Relaxed crystal structures

Co2AuGe4 (R-3m), relaxed in r2SCAN:
{"group": "R-3m", "cell": {"a": 3.812, "c": 25.642}, "sites": [["Co", "6c", 0, 0, 0.1013], ["Au", "3a", 0, 0, 0], ["Ge", "6c", 0, 0, 0.1963], ["Ge", "6c", 0, 0, 0.3965]]}

CsCo6Ge8 (P6/mmm), relaxed in r2SCAN:
{"group": "P6/mmm", "cell": {"a": 4.894, "c": 13.231}, "sites": [["Cs", "1a", 0, 0, 0], ["Co", "6i", 0.5, 0, 0.3545], ["Ge", "4h", "1/3", "2/3", 0.2065], ["Ge", "2e", 0, 0, 0.3515], ["Ge", "2d", "1/3", "2/3", 0.5]]}

NaCo3Ge4 (R-3m), relaxed in r2SCAN:
{"group": "R-3m", "cell": {"a": 4.915, "c": 36.999}, "sites": [["Na", "6c", 0, 0, 0.1435], ["Co", "18h", 0.5022, 0.4978, 0.052], ["Ge", "6c", 0, 0, 0.051], ["Ge", "6c", 0, 0, 0.3342], ["Ge", "6c", 0, 0, 0.4368], ["Ge", "6c", 0, 0, 0.2271]]}

Co9Sn4Ge7 (R-3m), relaxed in r2SCAN:
{"group": "R-3m", "cell": {"a": 4.955, "c": 46.188}, "sites": [["Co", "9e", 0.5, 0, 0], ["Co", "18h", 0.4995, 0.5005, 0.082], ["Ge", "3a", 0, 0, 0], ["Ge", "6c", 0, 0, 0.0836], ["Ge", "6c", 0, 0, 0.3748], ["Ge", "6c", 0, 0, 0.2917], ["Sn", "6c", 0, 0, 0.4648], ["Sn", "6c", 0, 0, 0.2031]]}

CsCo24Ge26 (P6/mmm), relaxed in r2SCAN:
{"group": "P6/mmm", "cell": {"a": 4.92, "c": 36.231}, "sites": [["Cs", "1a", 0, 0, 0], ["Co", "6i", 0.5, 0, 0.1291], ["Co", "6i", 0.5, 0, 0.2351], ["Co", "6i", 0.5, 0, 0.3409], ["Co", "6i", 0.5, 0, 0.4469], ["Ge", "2e", 0, 0, 0.1281], ["Ge", "2e", 0, 0, 0.2354], ["Ge", "2e", 0, 0, 0.341], ["Ge", "2e", 0, 0, 0.4469], ["Ge", "4h", "1/3", "2/3", 0.0752], ["Ge", "4h", "1/3", "2/3", 0.182], ["Ge", "4h", "1/3", "2/3", 0.288], ["Ge", "4h", "1/3", "2/3", 0.394], ["Ge", "2d", "1/3", "2/3", 0.5]]}

CoGe (P63/mcm), no spin, relaxed in r2SCAN:
{"group": "P6_3/mcm", "cell": {"a": 4.935, "c": 7.675}, "sites": [["Co", "6g", 0.4759, 0, 0.25], ["Ge", "2a", 0, 0, 0.25], ["Ge", "4d", "1/3", "2/3", 0]]}

CoGe (P-62m), no spin, relaxed in r2SCAN:
{"group": "P-62m", "cell": {"a": 4.949, "c": 3.82}, "sites": [["Co", "3f", 0.4687, 0, 0], ["Ge", "1a", 0, 0, 0], ["Ge", "2d", "1/3", "2/3", 0.5]]}

CsCo24Ge26 (P-62m), relaxed in r2SCAN:
{"group": "P-62m", "cell": {"a": 4.941, "c": 36.026}, "sites": [["Cs", "1a", 0, 0, 0], ["Co", "6i", 0.4678, 0, 0.1289], ["Co", "6i", 0.4696, 0, 0.235], ["Co", "6i", 0.4687, 0, 0.3409], ["Co", "6i", 0.4686, 0, 0.447], ["Ge", "2e", 0, 0, 0.1279], ["Ge", "2e", 0, 0, 0.235], ["Ge", "2e", 0, 0, 0.341], ["Ge", "2e", 0, 0, 0.4469], ["Ge", "4h", "1/3", "2/3", 0.0751], ["Ge", "4h", "1/3", "2/3", 0.1818], ["Ge", "4h", "1/3", "2/3", 0.2879], ["Ge", "4h", "1/3", "2/3", 0.394], ["Ge", "2d", "1/3", "2/3", 0.5]]}

CsCo24Ge26 (C2), relaxed in r2SCAN:
{"group": "C2", "cell": {"a": 68.005, "b": 4.55, "c": 4.55, "beta": 88.96}, "sites": [["Cs", "2a", 0, 0.226, 0], ["Co", "4c", 0.1061, 0.1443, 0.1804], ["Co", "4c", 0.1744, 0.1356, 0.1585], ["Co", "4c", 0.2423, 0.1355, 0.1399], ["Co", "4c", 0.0547, 0.6283, 0.8954], ["Co", "4c", 0.1218, 0.6365, 0.9058], ["Co", "4c", 0.1898, 0.6354, 0.8788], ["Co", "4c", 0.0731, 0.8651, 0.4117], ["Co", "4c", 0.1401, 0.864, 0.3913], ["Co", "4c", 0.2084, 0.8618, 0.3733], ["Co", "4c", 0.0883, 0.3669, 0.6859], ["Co", "4c", 0.1559, 0.3628, 0.6645], ["Co", "4c", 0.2238, 0.3616, 0.6452], ["Ge", "4c", 0.0387, 0.7139, 0.3738], ["Ge", "4c", 0.1077, 0.6621, 0.3789], ["Ge", "4c", 0.1763, 0.6575, 0.3602], ["Ge", "4c", 0.244, 0.6576, 0.3413], ["Ge", "4c", 0.0492, 0.1423, 0.718], ["Ge", "4c", 0.1204, 0.1602, 0.6996], ["Ge", "4c", 0.1883, 0.158, 0.6772], ["Ge", "4c", 0.0718, 0.3437, 0.2272], ["Ge", "4c", 0.1424, 0.3419, 0.1915], ["Ge", "4c", 0.2101, 0.3398, 0.1711], ["Ge", "4c", 0.0855, 0.8523, 0.8899], ["Ge", "4c", 0.1544, 0.8405, 0.8644], ["Ge", "4c", 0.2221, 0.8395, 0.847]]}

CsCo24Ge26 (Pm), relaxed in r2SCAN:
{"group": "Pm", "cell": {"a": 5.457, "b": 23.98, "c": 6.085, "beta": 89.78}, "sites": [["Cs", "1a", 0.1462, 0, 0.0665], ["Co", "2c", 0.5105, 0.1156, 0.3116], ["Co", "2c", 0.9961, 0.1714, 0.7918], ["Co", "2c", 0.5014, 0.1736, 0.6988], ["Co", "2c", 0.0004, 0.2406, 0.1949], ["Co", "2c", 0.501, 0.2384, 0.2991], ["Co", "2c", 0.995, 0.3035, 0.8006], ["Co", "2c", 0.4952, 0.3042, 0.6968], ["Co", "2c", 0.0014, 0.3693, 0.1966], ["Co", "2c", 0.5012, 0.3698, 0.3], ["Co", "2c", 0.9953, 0.4348, 0.8004], ["Co", "2c", 0.4951, 0.4348, 0.6965], ["Co", "1b", 0.0011, 0.5, 0.1961], ["Co", "1b", 0.5015, 0.5, 0.2999], ["Ge", "2c", 0.212, 0.1095, 0.5709], ["Ge", "2c", 0.7006, 0.1172, 0.9709], ["Ge", "2c", 0.8096, 0.1737, 0.4293], ["Ge", "2c", 0.2732, 0.1684, 0.075], ["Ge", "2c", 0.1958, 0.2384, 0.5646], ["Ge", "2c", 0.6897, 0.2385, 0.9338], ["Ge", "2c", 0.8031, 0.3042, 0.432], ["Ge", "2c", 0.3053, 0.3037, 0.0651], ["Ge", "2c", 0.1928, 0.3693, 0.5654], ["Ge", "2c", 0.6926, 0.3694, 0.9319], ["Ge", "2c", 0.8041, 0.4347, 0.432], ["Ge", "2c", 0.3037, 0.4347, 0.0646], ["Ge", "1b", 0.1924, 0.5, 0.5644], ["Ge", "1b", 0.6924, 0.5, 0.932]]}
